Relaxed structures from a DFT study of Cl substituting for Al at the coincidence interface of RhAl(110) with O-terminated α-quartz SiO2(0001)

They can include metastable forms and reference structures, such as a clean host or a free molecule. Learned potentials proposed many of the starting structures, and made any amorphous part.

A slab (Al60ClO72Rh61Si30, net moment 1.9 μB), relaxed in r2SCAN with the first 38 atoms held:
224
Lattice="0 8.4245 0 -14.8926 0 0 0 0 36.87" pbc="T T F"
Si -5.125 2.963 15.341
Si -7.641 7.001 15.289
Si -2.621 7.114 15.312
Si -10.2 2.523 15.372
Si -0.187 2.791 15.373
Si -12.622 6.789 15.406
O -1.437 8.027 15.895
O -3.936 3.695 16.121
O -11.61 2.44 16.175
O -14.025 6.661 16.205
O -8.972 6.839 16.205
O -6.437 7.47 16.239
O -1.427 2.673 16.416
O -6.325 2.757 16.416
O -9.073 2.814 16.507
O -14.063 3.468 16.507
O -3.625 6.866 16.564
O -11.574 7.216 16.624
Al -0.347 7.653 17.193
Al -12.498 3.417 17.413
Al -9.851 7.687 17.483
Al -3.614 3.521 17.828
Al -6.742 3.625 17.899
Al -0.682 3.595 17.859
Al -6.664 7.776 17.946
Al -9.608 3.59 18.023
Al -3.731 7.873 18.018
Rh -2.101 1.332 18.122
Al -12.581 7.77 18.12
Rh -14.122 1.272 18.214
Rh -8.294 1.284 18.189
Rh -11.154 1.368 18.217
Rh -5.258 1.433 18.183
Rh -11.219 5.459 18.215
Rh -14.065 5.607 18.196
Rh -8.239 5.644 18.19
Rh -5.18 5.597 18.221
Rh -2.212 5.625 18.195
O -2.75 1.037 6.499
O -8.44 1.498 6.645
O -6.135 5.41 6.629
O -11.154 5.581 6.607
O -4.103 1.055 6.682
O -13.624 1.513 6.816
O -1.945 4.701 6.778
O -10.154 6.41 7.567
O -5.232 6.355 7.577
O -12.614 2.352 7.749
O -7.538 2.223 7.769
Si -8.527 0.996 8.18
Si -3.43 1.278 8.244
Si -6.109 5.15 8.224
Si -11.075 5.218 8.18
Si -2.044 4.263 8.331
Si -13.467 1.123 8.382
O -2.779 2.786 8.406
O -10.4 3.88 8.715
O -7.963 8.015 8.658
O -12.765 8.183 8.82
O -2.747 8.321 8.807
O -5.371 3.909 8.883
O -9.788 1.351 9.119
O -0.624 3.972 9.095
O -2.641 5.585 9.11
O -4.755 1.387 9.22
O -7.346 5.526 9.182
O -12.264 5.623 9.19
O -14.657 1.445 9.416
Si -10.3 2.714 9.815
Si -7.878 6.905 9.822
Si -2.874 7.041 9.807
Si -12.75 6.986 9.907
Si -5.293 2.707 9.957
Si -0.333 2.789 10.14
O -11.738 2.402 10.496
O -9.326 6.581 10.476
O -14.213 6.782 10.521
O -4.343 6.965 10.496
O -6.757 2.419 10.594
O -1.681 2.394 10.93
O -9.271 3.175 10.969
O -1.808 7.322 11.014
O -6.886 7.451 10.974
O -4.26 3.162 11.122
O -11.749 7.338 11.129
O -14.118 3.273 11.211
Si -5.421 7.315 11.644
Si -12.655 2.884 11.743
Si -7.829 2.985 11.664
Si -10.259 7.104 11.69
Si -0.36 7.159 11.691
Si -2.863 2.932 11.886
O -9.689 0.086 12.223
O -7.354 4.411 12.238
O -5.076 0.289 12.391
O -12.022 4.199 12.415
O -14.748 0.05 12.514
O -2.445 4.348 12.541
O -12.723 1.698 12.84
O -0.383 5.971 12.783
O -5.463 6.132 12.752
O -7.978 1.952 12.901
O -10.267 6.045 12.927
O -3.006 1.812 13.031
Si -8.833 0.705 13.44
Si -6.4 4.995 13.406
Si -13.698 0.652 13.589
Si -4.081 0.747 13.585
Si -11.129 4.848 13.581
Si -1.36 4.96 13.559
O -5.506 3.807 14.017
O -0.426 3.776 14.144
O -3.324 7.84 14.069
O -7.843 8.046 14.074
O -10.203 3.737 14.289
O -12.767 7.931 14.273
O -9.878 1.15 14.602
O -7.311 5.573 14.606
O -12.121 5.423 14.739
O -14.468 1.421 14.796
O -4.812 1.446 14.835
O -2.077 5.683 14.8
Al -0.717 1.443 20.141
Al -6.707 1.46 20.133
Al -3.685 1.47 20.079
Rh -2.199 3.542 20.115
Rh -14.123 3.568 20.132
Al -6.684 5.682 20.123
Al -3.691 5.668 20.147
Al -0.726 5.673 20.111
Al -9.659 1.45 20.172
Al -12.635 1.462 20.167
Rh -11.139 3.546 20.189
Rh -8.149 3.575 20.158
Rh -5.186 3.57 20.157
Al -12.63 5.65 20.19
Al -9.665 5.677 20.161
Rh -14.133 7.744 20.19
Rh -11.118 7.767 20.185
Rh -8.162 7.78 20.185
Rh -5.186 7.798 20.159
Rh -2.218 7.799 20.166
Al -12.638 3.561 22.228
Al -9.658 3.568 22.232
Al -6.661 3.572 22.228
Al -3.695 3.565 22.205
Al -0.709 3.565 22.192
Rh -2.205 5.665 22.24
Al -12.632 7.777 22.222
Al -9.638 7.781 22.247
Al -6.684 7.788 22.22
Al -3.686 7.791 22.207
Al -0.728 7.777 22.227
Rh -14.122 1.457 22.254
Rh -11.142 1.46 22.291
Rh -8.164 1.484 22.277
Rh -5.182 1.469 22.254
Rh -2.21 1.481 22.255
Rh -14.128 5.672 22.269
Rh -11.139 5.676 22.28
Rh -8.159 5.672 22.272
Rh -5.187 5.689 22.254
Al -0.721 1.466 24.345
Rh -14.124 3.574 24.335
Rh -5.184 3.579 24.345
Rh -2.204 3.58 24.33
Al -3.692 5.68 24.336
Rh -14.12 7.787 24.332
Rh -8.16 7.795 24.349
Rh -5.187 7.789 24.332
Rh -2.215 7.785 24.322
Al -12.643 1.467 24.371
Al -9.651 1.469 24.382
Al -6.662 1.47 24.365
Al -3.694 1.469 24.366
Rh -11.144 3.577 24.356
Rh -8.161 3.576 24.361
Al -12.635 5.679 24.355
Al -9.648 5.68 24.364
Al -6.675 5.682 24.355
Al -0.721 5.681 24.353
Rh -11.135 7.784 24.356
Rh -2.191 1.446 26.414
Rh -14.137 1.453 26.421
Rh -11.147 1.468 26.433
Rh -8.151 1.456 26.444
Rh -5.188 1.458 26.444
Rh -14.111 5.698 26.398
Rh -11.141 5.68 26.427
Rh -8.168 5.696 26.417
Rh -5.18 5.686 26.401
Rh -2.217 5.698 26.394
Al -12.644 3.573 26.477
Al -9.657 3.574 26.48
Al -6.671 3.577 26.478
Al -3.68 3.57 26.456
Al -0.718 3.563 26.465
Al -12.616 7.792 26.459
Al -9.651 7.786 26.511
Al -6.671 7.787 26.472
Al -3.72 7.789 26.471
Al -0.718 7.799 26.474
Rh -14.126 3.664 28.445
Rh -2.206 3.661 28.439
Rh -5.146 3.545 28.456
Rh -11.152 3.553 28.48
Rh -8.184 3.56 28.462
Rh -14.102 7.694 28.479
Rh -8.117 7.702 28.503
Rh -5.228 7.707 28.488
Rh -2.22 7.69 28.482
Rh -11.162 7.799 28.489
Al -12.781 1.483 28.636
Al -9.66 1.459 28.595
Al -3.554 1.467 28.607
Al -6.656 5.578 28.577
Al -12.61 5.657 28.641
Al -9.668 5.669 28.628
Al -3.718 5.666 28.642
Al -0.719 5.663 28.584
Al -6.663 1.557 28.675
Rh -0.717 1.5 28.809
Al -0.719 8.136 30.337
Cl -6.676 0.153 30.519

A slab (Al60ClO72Rh61Si30, net moment 0.1 μB), relaxed in r2SCAN with the first 38 atoms held:
224
Lattice="0 8.4245 0 -14.8926 0 0 0 0 36.87" pbc="T T F"
Si -5.125 2.963 15.341
Si -7.641 7.001 15.289
Si -2.621 7.114 15.312
Si -10.2 2.523 15.372
Si -0.187 2.791 15.373
Si -12.622 6.789 15.406
O -1.437 8.027 15.895
O -3.936 3.695 16.121
O -11.61 2.44 16.175
O -14.025 6.661 16.205
O -8.972 6.839 16.205
O -6.437 7.47 16.239
O -1.427 2.673 16.416
O -6.325 2.757 16.416
O -9.073 2.814 16.507
O -14.063 3.468 16.507
O -3.625 6.866 16.564
O -11.574 7.216 16.624
Al -0.347 7.653 17.193
Al -12.498 3.417 17.413
Al -9.851 7.687 17.483
Al -3.614 3.521 17.828
Al -6.742 3.625 17.899
Al -0.682 3.595 17.859
Al -6.664 7.776 17.946
Al -9.608 3.59 18.023
Al -3.731 7.873 18.018
Rh -2.101 1.332 18.122
Al -12.581 7.77 18.12
Rh -14.122 1.272 18.214
Rh -8.294 1.284 18.189
Rh -11.154 1.368 18.217
Rh -5.258 1.433 18.183
Rh -11.219 5.459 18.215
Rh -14.065 5.607 18.196
Rh -8.239 5.644 18.19
Rh -5.18 5.597 18.221
Rh -2.212 5.625 18.195
O -2.75 1.035 6.5
O -8.439 1.5 6.645
O -6.137 5.407 6.628
O -11.154 5.581 6.606
O -4.103 1.056 6.682
O -13.625 1.512 6.815
O -1.945 4.701 6.778
O -10.154 6.409 7.567
O -5.234 6.352 7.574
O -12.615 2.352 7.749
O -7.538 2.224 7.77
Si -8.526 0.997 8.18
Si -3.429 1.279 8.245
Si -6.11 5.148 8.223
Si -11.075 5.218 8.18
Si -2.044 4.263 8.332
Si -13.468 1.123 8.382
O -2.779 2.786 8.407
O -10.401 3.88 8.715
O -7.962 8.015 8.657
O -12.766 8.183 8.819
O -2.747 8.321 8.808
O -5.371 3.909 8.883
O -9.788 1.351 9.119
O -0.624 3.972 9.095
O -2.64 5.585 9.111
O -4.755 1.387 9.22
O -7.346 5.526 9.182
O -12.264 5.623 9.19
O -14.658 1.444 9.415
Si -10.3 2.714 9.815
Si -7.878 6.906 9.822
Si -2.874 7.041 9.807
Si -12.75 6.985 9.906
Si -5.293 2.706 9.957
Si -0.334 2.788 10.14
O -11.738 2.402 10.497
O -9.326 6.581 10.476
O -14.213 6.782 10.522
O -4.343 6.965 10.496
O -6.757 2.419 10.594
O -1.681 2.393 10.93
O -9.271 3.176 10.968
O -1.808 7.322 11.014
O -6.886 7.451 10.974
O -4.26 3.161 11.122
O -11.749 7.338 11.129
O -14.118 3.272 11.21
Si -5.421 7.315 11.644
Si -12.655 2.884 11.743
Si -7.829 2.985 11.664
Si -10.259 7.104 11.69
Si -0.36 7.159 11.691
Si -2.863 2.932 11.886
O -9.689 0.086 12.223
O -7.354 4.411 12.238
O -5.077 0.289 12.391
O -12.023 4.199 12.415
O -14.748 0.05 12.514
O -2.445 4.348 12.541
O -12.723 1.698 12.841
O -0.383 5.971 12.784
O -5.463 6.132 12.752
O -7.978 1.952 12.9
O -10.267 6.045 12.926
O -3.006 1.812 13.031
Si -8.834 0.704 13.44
Si -6.4 4.995 13.406
Si -13.698 0.651 13.589
Si -4.081 0.746 13.585
Si -11.129 4.848 13.581
Si -1.36 4.96 13.559
O -5.506 3.806 14.017
O -0.426 3.776 14.144
O -3.324 7.84 14.069
O -7.842 8.046 14.074
O -10.204 3.737 14.289
O -12.767 7.931 14.273
O -9.878 1.15 14.602
O -7.311 5.573 14.606
O -12.121 5.423 14.739
O -14.468 1.421 14.797
O -4.812 1.446 14.835
O -2.077 5.683 14.8
Al -0.718 1.442 20.141
Al -6.706 1.459 20.131
Al -3.684 1.47 20.081
Rh -2.198 3.541 20.119
Rh -14.127 3.57 20.136
Al -6.685 5.681 20.125
Al -3.689 5.667 20.149
Al -0.727 5.673 20.115
Al -9.661 1.449 20.168
Al -12.638 1.462 20.165
Rh -11.142 3.547 20.183
Rh -8.148 3.574 20.155
Rh -5.183 3.569 20.155
Al -12.633 5.651 20.192
Al -9.666 5.677 20.161
Rh -14.135 7.741 20.193
Rh -11.12 7.766 20.183
Rh -8.163 7.778 20.182
Rh -5.185 7.796 20.159
Rh -2.219 7.799 20.173
Al -12.637 3.561 22.224
Al -9.66 3.568 22.221
Al -6.662 3.572 22.223
Al -3.693 3.566 22.207
Al -0.711 3.566 22.199
Al -12.635 7.777 22.223
Al -9.639 7.78 22.244
Al -6.685 7.787 22.218
Al -3.686 7.791 22.215
Al -0.726 7.778 22.233
Rh -14.124 1.458 22.253
Rh -11.143 1.46 22.278
Rh -8.164 1.48 22.269
Rh -5.181 1.466 22.252
Rh -2.209 1.48 22.263
Rh -14.129 5.674 22.284
Rh -11.141 5.677 22.28
Rh -8.163 5.672 22.274
Rh -5.185 5.69 22.256
Rh -2.204 5.667 22.251
Rh -14.119 3.561 24.333
Rh -11.139 3.571 24.339
Rh -8.169 3.576 24.346
Rh -5.187 3.579 24.332
Rh -2.203 3.582 24.34
Al -6.678 5.682 24.346
Al -3.697 5.678 24.34
Rh -14.123 7.802 24.346
Rh -11.139 7.793 24.343
Rh -8.161 7.794 24.349
Rh -5.19 7.791 24.345
Rh -2.21 7.784 24.341
Al -12.638 1.465 24.366
Al -9.656 1.471 24.367
Al -6.669 1.473 24.353
Al -3.692 1.475 24.359
Al -0.715 1.467 24.353
Al -12.631 5.681 24.367
Al -9.664 5.681 24.383
Al -0.713 5.681 24.369
Rh -14.11 1.467 26.444
Rh -11.148 1.472 26.413
Rh -8.167 1.47 26.426
Rh -5.189 1.501 26.429
Rh -2.192 1.474 26.418
Rh -14.134 5.691 26.391
Rh -11.136 5.68 26.427
Rh -8.151 5.685 26.415
Rh -5.196 5.655 26.411
Rh -2.228 5.67 26.411
Al -3.718 7.793 26.445
Al -12.609 3.607 26.46
Al -9.659 3.577 26.493
Al -6.706 3.575 26.462
Al -3.703 3.571 26.469
Al -0.689 3.557 26.478
Al -12.604 7.756 26.47
Al -9.66 7.788 26.486
Al -6.677 7.792 26.476
Al -0.695 7.81 26.511
Rh -14.03 3.647 28.44
Rh -11.15 3.508 28.466
Rh -8.152 3.578 28.488
Rh -5.209 3.557 28.543
Rh -2.244 3.639 28.514
Rh -14.041 7.653 28.518
Rh -2.217 7.686 28.478
Rh -8.157 7.786 28.478
Rh -5.2 7.799 28.453
Rh -11.135 7.853 28.467
Al -12.747 1.45 28.615
Al -3.59 1.388 28.555
Al -9.675 1.473 28.611
Al -6.692 1.458 28.646
Al -9.677 5.68 28.557
Al -6.675 5.692 28.633
Al -3.752 5.732 28.562
Al -0.755 5.651 28.556
Rh -0.674 1.507 28.771
Cl -13.571 5.501 29.957
Al -0.773 8.228 30.338
Al -3.706 3.559 30.368

A slab (Al60ClO72Rh61Si30, net moment 0.7 μB), relaxed in r2SCAN with the first 38 atoms held:
224
Lattice="0 8.4245 0 -14.8926 0 0 0 0 36.87" pbc="T T F"
Si -5.125 2.963 15.341
Si -7.641 7.001 15.289
Si -2.621 7.114 15.312
Si -10.2 2.523 15.372
Si -0.187 2.791 15.373
Si -12.622 6.789 15.406
O -1.437 8.027 15.895
O -3.936 3.695 16.121
O -11.61 2.44 16.175
O -14.025 6.661 16.205
O -8.972 6.839 16.205
O -6.437 7.47 16.239
O -1.427 2.673 16.416
O -6.325 2.757 16.416
O -9.073 2.814 16.507
O -14.063 3.468 16.507
O -3.625 6.866 16.564
O -11.574 7.216 16.624
Al -0.347 7.653 17.193
Al -12.498 3.417 17.413
Al -9.851 7.687 17.483
Al -3.614 3.521 17.828
Al -6.742 3.625 17.899
Al -0.682 3.595 17.859
Al -6.664 7.776 17.946
Al -9.608 3.59 18.023
Al -3.731 7.873 18.018
Rh -2.101 1.332 18.122
Al -12.581 7.77 18.12
Rh -14.122 1.272 18.214
Rh -8.294 1.284 18.189
Rh -11.154 1.368 18.217
Rh -5.258 1.433 18.183
Rh -11.219 5.459 18.215
Rh -14.065 5.607 18.196
Rh -8.239 5.644 18.19
Rh -5.18 5.597 18.221
Rh -2.212 5.625 18.195
O -2.513 1.197 6.524
O -6.464 4.84 6.481
O -3.872 1.222 6.648
O -8.317 1.655 6.707
O -12.34 4.916 6.711
O -13.782 1.337 6.811
Cl -14.184 4.988 6.82
O -1.171 4.703 6.921
O -5.552 6.003 7.052
O -10.373 6.262 7.525
O -12.66 2.166 7.613
O -7.517 2.331 7.926
Si -11.4 5.106 8.021
Si -6.299 4.985 8.089
Si -8.514 1.065 8.204
Si -3.288 1.459 8.242
Si -13.531 1.039 8.386
O -2.677 2.989 8.393
Si -1.795 4.396 8.381
O -10.558 3.835 8.585
O -7.958 8.065 8.632
O -2.655 0.051 8.822
O -12.826 8.117 8.858
O -5.381 4.04 8.973
O -7.461 5.545 9.039
O -2.541 5.741 8.982
O -9.823 1.363 9.085
O -4.667 1.528 9.147
O -12.292 5.555 9.317
O -14.661 1.479 9.441
O -0.586 4.076 9.428
Si -10.345 2.753 9.742
Si -7.899 6.914 9.764
Si -2.804 7.15 9.765
Si -5.27 2.769 9.961
Si -12.761 6.935 9.964
Si -0.329 2.751 10.283
O -4.288 7.035 10.428
O -11.74 2.41 10.508
O -9.32 6.614 10.472
O -6.729 2.413 10.585
O -14.22 6.757 10.595
O -9.251 3.227 10.847
O -6.843 7.398 10.889
O -1.712 2.294 10.976
O -1.792 7.383 11.029
O -4.258 3.183 11.155
O -11.756 7.351 11.167
O -14.133 3.134 11.404
Si -7.844 2.999 11.608
Si -5.385 7.301 11.582
Si -10.256 7.106 11.688
Si -0.36 7.2 11.73
Si -12.607 2.851 11.798
Si -2.866 2.92 11.914
O -9.688 0.085 12.231
O -7.354 4.41 12.21
O -5.079 0.265 12.378
O -12.002 4.197 12.431
O -14.71 0.103 12.515
O -2.4 4.341 12.527
O -5.428 6.102 12.68
O -12.599 1.676 12.914
O -8.025 1.974 12.851
O -10.245 6.046 12.929
O -0.413 6.047 12.86
O -3.045 1.835 13.086
Si -8.835 0.716 13.434
Si -6.386 4.997 13.368
Si -13.655 0.668 13.601
Si -4.111 0.737 13.589
Si -11.111 4.856 13.588
Si -1.361 4.973 13.577
O -5.507 3.814 14.02
O -3.335 7.841 14.078
O -7.835 8.077 14.093
O -0.419 3.798 14.165
O -10.188 3.747 14.305
O -12.76 7.925 14.283
O -9.874 1.153 14.608
O -7.292 5.599 14.567
O -12.108 5.424 14.749
O -14.448 1.432 14.8
O -4.851 1.434 14.841
O -2.11 5.666 14.819
Al -0.718 1.442 20.14
Al -6.706 1.459 20.132
Al -3.686 1.47 20.081
Rh -2.199 3.541 20.117
Rh -14.125 3.57 20.133
Al -6.684 5.681 20.127
Al -0.728 5.672 20.114
Al -9.659 1.449 20.169
Al -12.636 1.462 20.164
Rh -11.14 3.546 20.184
Rh -8.148 3.575 20.158
Rh -5.184 3.569 20.157
Al -12.63 5.65 20.191
Al -9.665 5.676 20.162
Al -3.689 5.667 20.15
Rh -14.135 7.741 20.187
Rh -11.116 7.766 20.183
Rh -8.162 7.778 20.184
Rh -5.186 7.796 20.16
Rh -2.219 7.798 20.171
Rh -14.124 1.457 22.244
Al -12.635 3.562 22.224
Al -9.661 3.569 22.228
Al -6.661 3.573 22.227
Al -3.694 3.567 22.208
Al -0.711 3.567 22.195
Al -12.632 7.776 22.217
Al -9.638 7.778 22.248
Al -6.685 7.786 22.221
Al -3.688 7.79 22.212
Al -0.726 7.776 22.228
Rh -11.141 1.46 22.279
Rh -8.164 1.481 22.272
Rh -5.182 1.466 22.254
Rh -2.211 1.48 22.259
Rh -14.128 5.673 22.272
Rh -11.139 5.676 22.282
Rh -8.163 5.672 22.278
Rh -5.186 5.69 22.259
Rh -2.203 5.667 22.251
Al -0.716 1.468 24.341
Rh -14.12 3.565 24.32
Rh -11.142 3.571 24.347
Rh -5.185 3.579 24.337
Rh -2.203 3.583 24.337
Al -3.694 5.676 24.345
Rh -14.12 7.795 24.325
Rh -11.138 7.79 24.344
Rh -5.19 7.79 24.346
Rh -2.212 7.783 24.334
Al -12.638 1.467 24.359
Al -9.657 1.47 24.371
Al -6.668 1.473 24.358
Al -3.691 1.476 24.36
Rh -8.168 3.577 24.351
Al -12.631 5.678 24.37
Al -9.668 5.679 24.394
Al -6.679 5.681 24.354
Al -0.704 5.68 24.373
Rh -8.16 7.792 24.354
Rh -14.117 1.456 26.407
Rh -11.156 1.472 26.413
Rh -8.168 1.469 26.428
Rh -5.185 1.501 26.431
Rh -2.183 1.475 26.414
Rh -14.117 5.692 26.402
Rh -11.138 5.678 26.447
Rh -8.154 5.684 26.428
Rh -5.194 5.653 26.417
Rh -2.221 5.672 26.415
Al -3.716 7.794 26.443
Al -12.634 3.611 26.473
Al -9.661 3.574 26.499
Al -6.703 3.573 26.468
Al -3.69 3.571 26.478
Al -0.683 3.56 26.471
Al -12.604 7.756 26.454
Al -9.661 7.789 26.491
Al -6.674 7.791 26.481
Al -0.702 7.805 26.475
Rh -14.105 3.645 28.434
Rh -14.083 7.668 28.449
Rh -11.159 3.51 28.462
Rh -8.144 3.573 28.495
Rh -5.196 3.556 28.547
Rh -2.22 3.645 28.524
Rh -2.215 7.696 28.463
Rh -11.143 7.842 28.462
Rh -8.15 7.785 28.483
Rh -5.188 7.799 28.456
Al -3.571 1.398 28.554
Al -12.77 1.452 28.598
Al -9.689 1.468 28.6
Al -6.683 1.457 28.643
Al -9.683 5.677 28.573
Al -6.669 5.689 28.641
Al -3.733 5.731 28.563
Al -0.681 5.659 28.572
Rh -0.648 1.479 28.764
Al -0.683 8.121 30.306
Al -3.686 3.565 30.367

A slab (Al61O72Rh61Si30, net moment 3.6 μB), relaxed in r2SCAN with the first 38 atoms held:
224
Lattice="0 8.4245 0 -14.8926 0 0 0 0 36.87" pbc="T T F"
Si -5.125 2.963 15.341
Si -7.641 7.001 15.289
Si -2.621 7.114 15.312
Si -10.2 2.523 15.372
Si -0.187 2.791 15.373
Si -12.622 6.789 15.406
O -1.437 8.027 15.895
O -3.936 3.695 16.121
O -11.61 2.44 16.175
O -14.025 6.661 16.205
O -8.972 6.839 16.205
O -6.437 7.47 16.239
O -1.427 2.673 16.416
O -6.325 2.757 16.416
O -9.073 2.814 16.507
O -14.063 3.468 16.507
O -3.625 6.866 16.564
O -11.574 7.216 16.624
Al -0.347 7.653 17.193
Al -12.498 3.417 17.413
Al -9.851 7.687 17.483
Al -3.614 3.521 17.828
Al -6.742 3.625 17.899
Al -0.682 3.595 17.859
Al -6.664 7.776 17.946
Al -9.608 3.59 18.023
Al -3.731 7.873 18.018
Rh -2.101 1.332 18.122
Al -12.581 7.77 18.12
Rh -14.122 1.272 18.214
Rh -8.294 1.284 18.189
Rh -11.154 1.368 18.217
Rh -5.258 1.433 18.183
Rh -11.219 5.459 18.215
Rh -14.065 5.607 18.196
Rh -8.239 5.644 18.19
Rh -5.18 5.597 18.221
Rh -2.212 5.625 18.195
O -2.777 1.029 6.498
O -8.449 1.469 6.638
O -11.628 5.048 6.554
O -6.162 5.344 6.6
O -4.129 1.046 6.694
O -13.706 1.435 6.812
O -1.961 4.71 6.785
O -5.236 6.284 7.495
O -7.562 2.221 7.736
O -12.663 2.291 7.679
O -10.131 6.467 7.81
Si -11.103 5.224 8.072
Si -8.545 0.993 8.186
Si -3.438 1.273 8.248
Si -6.132 5.122 8.207
Si -13.487 1.082 8.382
O -2.787 2.786 8.39
Si -2.048 4.254 8.351
O -10.41 3.886 8.681
O -7.913 8.057 8.699
O -12.771 8.163 8.835
O -2.747 8.319 8.807
O -5.384 3.894 8.876
O -9.798 1.358 9.121
O -0.628 3.962 9.098
O -2.64 5.591 9.096
O -4.75 1.385 9.237
O -7.341 5.539 9.169
O -12.262 5.593 9.185
O -14.66 1.435 9.431
Si -10.313 2.746 9.784
Si -7.884 6.909 9.825
Si -2.864 7.043 9.814
Si -12.731 6.942 9.9
Si -5.303 2.704 9.965
Si -0.331 2.779 10.148
O -11.745 2.416 10.487
O -9.292 6.575 10.535
O -14.199 6.76 10.533
O -4.328 6.958 10.507
O -6.764 2.418 10.602
O -1.692 2.396 10.925
O -9.281 3.184 10.958
O -1.792 7.318 11.011
O -6.872 7.432 10.979
O -4.266 3.173 11.122
O -11.748 7.321 11.136
O -14.128 3.268 11.227
Si -5.415 7.306 11.649
Si -12.652 2.888 11.736
Si -7.849 2.989 11.66
Si -10.262 7.101 11.704
Si -0.342 7.155 11.689
Si -2.868 2.938 11.885
O -9.712 0.092 12.243
O -7.358 4.41 12.24
O -5.074 0.284 12.395
O -12.031 4.202 12.425
O -14.742 0.051 12.515
O -2.444 4.352 12.541
O -12.716 1.703 12.842
O -0.383 5.98 12.8
O -5.452 6.125 12.763
O -7.993 1.958 12.903
O -3.013 1.821 13.034
O -10.275 6.054 12.957
Si -8.84 0.706 13.443
Si -6.402 4.993 13.404
Si -13.691 0.656 13.585
Si -4.082 0.748 13.585
Si -11.136 4.848 13.587
Si -1.361 4.964 13.56
O -5.51 3.803 14.019
O -3.32 7.844 14.072
O -7.842 8.05 14.08
O -0.431 3.778 14.15
O -10.207 3.737 14.294
O -12.766 7.934 14.279
O -9.874 1.144 14.621
O -7.307 5.572 14.612
O -14.464 1.422 14.799
O -4.808 1.444 14.844
O -12.127 5.415 14.755
O -2.081 5.68 14.807
Al -0.718 1.442 20.141
Al -6.706 1.459 20.132
Al -3.685 1.47 20.08
Rh -2.199 3.541 20.117
Rh -14.126 3.569 20.134
Al -6.683 5.681 20.123
Al -3.691 5.667 20.148
Al -0.728 5.673 20.113
Al -9.66 1.449 20.169
Al -12.637 1.462 20.166
Rh -11.141 3.545 20.185
Rh -8.148 3.574 20.157
Rh -5.184 3.569 20.158
Al -12.631 5.65 20.189
Al -9.666 5.676 20.159
Rh -14.135 7.743 20.189
Rh -11.118 7.768 20.184
Rh -8.162 7.778 20.183
Rh -5.186 7.797 20.161
Rh -2.22 7.8 20.171
Al -12.636 3.561 22.226
Al -9.661 3.567 22.226
Al -6.66 3.571 22.226
Al -3.695 3.566 22.209
Al -0.712 3.566 22.196
Rh -2.207 5.667 22.248
Al -12.633 7.776 22.218
Al -9.638 7.78 22.245
Al -6.684 7.787 22.221
Al -3.688 7.791 22.214
Al -0.727 7.777 22.228
Rh -14.122 1.458 22.255
Rh -11.144 1.46 22.287
Rh -8.165 1.481 22.271
Rh -5.181 1.465 22.255
Rh -2.21 1.48 22.262
Rh -14.129 5.672 22.27
Rh -11.139 5.676 22.277
Rh -8.159 5.671 22.27
Rh -5.186 5.69 22.259
Al -0.717 1.468 24.346
Rh -14.12 3.574 24.333
Rh -8.168 3.575 24.346
Rh -5.186 3.58 24.34
Rh -2.205 3.583 24.34
Al -3.697 5.677 24.346
Rh -14.12 7.787 24.333
Rh -11.138 7.785 24.349
Rh -8.161 7.795 24.35
Rh -5.19 7.79 24.35
Rh -2.213 7.784 24.337
Al -12.64 1.468 24.372
Al -9.659 1.471 24.371
Al -6.666 1.473 24.356
Al -3.691 1.476 24.365
Rh -11.142 3.578 24.355
Al -12.633 5.679 24.354
Al -9.647 5.679 24.363
Al -6.681 5.682 24.355
Al -0.718 5.68 24.355
Rh -14.131 1.454 26.422
Rh -11.144 1.471 26.433
Rh -8.165 1.469 26.421
Rh -5.188 1.502 26.435
Rh -2.184 1.477 26.423
Rh -14.107 5.695 26.4
Rh -11.138 5.678 26.421
Rh -8.166 5.684 26.421
Rh -5.197 5.654 26.42
Rh -2.216 5.674 26.412
Al -3.72 7.795 26.45
Al -12.639 3.573 26.479
Al -9.654 3.575 26.491
Al -6.706 3.576 26.47
Al -3.693 3.573 26.48
Al -0.691 3.564 26.465
Al -12.611 7.792 26.458
Al -9.656 7.787 26.486
Al -6.678 7.79 26.482
Al -0.712 7.802 26.472
Rh -11.15 3.555 28.48
Rh -8.161 3.574 28.487
Rh -14.123 3.667 28.46
Rh -2.216 3.658 28.521
Rh -14.098 7.688 28.474
Rh -2.209 7.698 28.466
Rh -11.147 7.796 28.477
Rh -8.167 7.787 28.478
Rh -5.2 7.801 28.459
Al -3.578 1.4 28.555
Al -12.767 1.473 28.639
Al -9.655 1.466 28.63
Al -6.695 1.46 28.649
Rh -5.2 3.559 28.551
Al -12.594 5.666 28.644
Al -9.665 5.677 28.631
Al -6.685 5.69 28.65
Al -3.739 5.739 28.561
Al -0.702 5.667 28.603
Rh -0.672 1.499 28.839
Al -0.712 8.131 30.34
Al -3.68 3.571 30.367
